Relaxed crystal structures

Li3Ti2VO6 (C2/m), relaxed in r2SCAN:
{"group": "C2/m", "cell": {"a": 12.902, "b": 2.883, "c": 5.985, "beta": 104.69}, "sites": [["Li", "2a", 0, 0, 0], ["Li", "4i", 0.3344, 0, 0.6675], ["Ti", "4i", 0.3381, 0, 0.1761], ["V", "2c", 0, 0, 0.5], ["O", "4i", 0.1652, 0, 0.5882], ["O", "4i", 0.1744, 0, 0.073], ["O", "4i", 0.4935, 0, 0.2461]]}

LiCrVO3 (Imm2), relaxed in r2SCAN:
{"group": "Imm2", "cell": {"a": 2.937, "b": 4.188, "c": 8.74}, "sites": [["Li", "2a", 0, 0, 0], ["V", "2a", 0, 0, 0.3327], ["Cr", "2a", 0, 0, 0.662], ["O", "2b", 0, 0.5, 0.0041], ["O", "2b", 0, 0.5, 0.3196], ["O", "2b", 0, 0.5, 0.6656]]}

La2VTcO6 (P21/c), relaxed in r2SCAN:
{"group": "P2_1/n", "cell": {"a": 5.575, "b": 5.657, "c": 7.915, "beta": 90.06}, "sites": [["La", "4e", 0.9914, 0.0438, 0.2501], ["V", "2b", 0.5, 0, 0], ["Tc", "2c", 0, 0.5, 0], ["O", "4e", 0.0805, 0.4821, 0.2493], ["O", "4e", 0.709, 0.2915, 0.0421], ["O", "4e", 0.7071, 0.2894, 0.4575]]}

FeVO3 (R-3), relaxed in r2SCAN:
{"group": "R-3", "cell": {"a": 4.996, "c": 13.82}, "sites": [["Fe", "6c", 0, 0, 0.3576], ["V", "6c", 0, 0, 0.1526], ["O", "18f", 0.3122, 0.008, 0.248]]}

MnFe2VO6 (R3), relaxed in r2SCAN:
{"group": "R3", "cell": {"a": 5.023, "c": 27.495}, "sites": [["Mn", "3a", 0, 0, 0.07], ["Fe", "3a", 0, 0, 0.1748], ["V", "3a", 0, 0, 0.3211], ["Fe", "3a", 0, 0, 0.4258], ["V", "3a", 0, 0, 0.5719], ["Fe", "3a", 0, 0, 0.6758], ["Fe", "3a", 0, 0, 0.8181], ["Mn", "3a", 0, 0, 0.9219], ["O", "9b", 0.6908, -0.0008, 0.1217], ["O", "9b", 0.298, -0.0003, 0.3701], ["O", "9b", 0.7007, 0.0206, 0.6207], ["O", "9b", 0.3203, 0.0136, 0.8726]]}

Fe2CrVO6 (R3), relaxed in r2SCAN:
{"group": "R3", "cell": {"a": 5.001, "c": 27.415}, "sites": [["Cr", "3a", 0, 0, 0.07], ["Fe", "3a", 0, 0, 0.1738], ["V", "3a", 0, 0, 0.3182], ["Fe", "3a", 0, 0, 0.421], ["V", "3a", 0, 0, 0.5703], ["Fe", "3a", 0, 0, 0.6728], ["Fe", "3a", 0, 0, 0.8148], ["Cr", "3a", 0, 0, 0.9172], ["O", "9b", 0.6947, -0.0014, 0.1176], ["O", "9b", 0.312, 0.0104, 0.3682], ["O", "9b", 0.6877, 0.0018, 0.6174], ["O", "9b", 0.3108, 0.0101, 0.8695]]}

Fe2CrVO6 (R3), relaxed in r2SCAN+U:
{"group": "R3", "cell": {"a": 5.03, "c": 27.456}, "sites": [["Cr", "3a", 0, 0, 0.07], ["Fe", "3a", 0, 0, 0.1735], ["Cr", "3a", 0, 0, 0.3198], ["Fe", "3a", 0, 0, 0.4209], ["V", "3a", 0, 0, 0.5704], ["Fe", "3a", 0, 0, 0.6723], ["Fe", "3a", 0, 0, 0.8157], ["V", "3a", 0, 0, 0.9195], ["O", "9b", 0.6974, 0, 0.1179], ["O", "9b", 0.3086, 0.0075, 0.3686], ["O", "9b", 0.6936, 0.0033, 0.6187], ["O", "9b", 0.3074, 0.0066, 0.8692]]}

MnCrVO4 (Imma), relaxed in r2SCAN:
{"group": "Imma", "cell": {"a": 5.946, "b": 5.941, "c": 8.531}, "sites": [["Mn", "4e", 0, 0.75, 0.1249], ["V", "4b", 0, 0, 0.5], ["Cr", "4c", 0.25, 0.25, 0.25], ["O", "8h", 0, 0.4742, 0.2621], ["O", "8i", 0.273, 0.75, 0.9845]]}

Fe2CrVO6 (R-3), relaxed in r2SCAN:
{"group": "R-3", "cell": {"a": 5.003, "c": 27.403}, "sites": [["Fe", "6c", 0, 0, 0.0712], ["Cr", "6c", 0, 0, 0.1725], ["V", "6c", 0, 0, 0.326], ["Fe", "6c", 0, 0, 0.4306], ["O", "18f", 0.6973, 0.0082, 0.1264], ["O", "18f", 0.3033, -0.008, 0.3742]]}

Fe2CrVO6 (R3), relaxed in r2SCAN:
{"group": "R3", "cell": {"a": 5.012, "c": 13.688}, "sites": [["Fe", "3a", 0, 0, 0.36], ["Fe", "3a", 0, 0, 0.6401], ["V", "3a", 0, 0, 0.1519], ["Cr", "3a", 0, 0, 0.8461], ["O", "9b", 0.3102, 0.008, 0.2476], ["O", "9b", 0.6904, 0.9915, 0.7522]]}
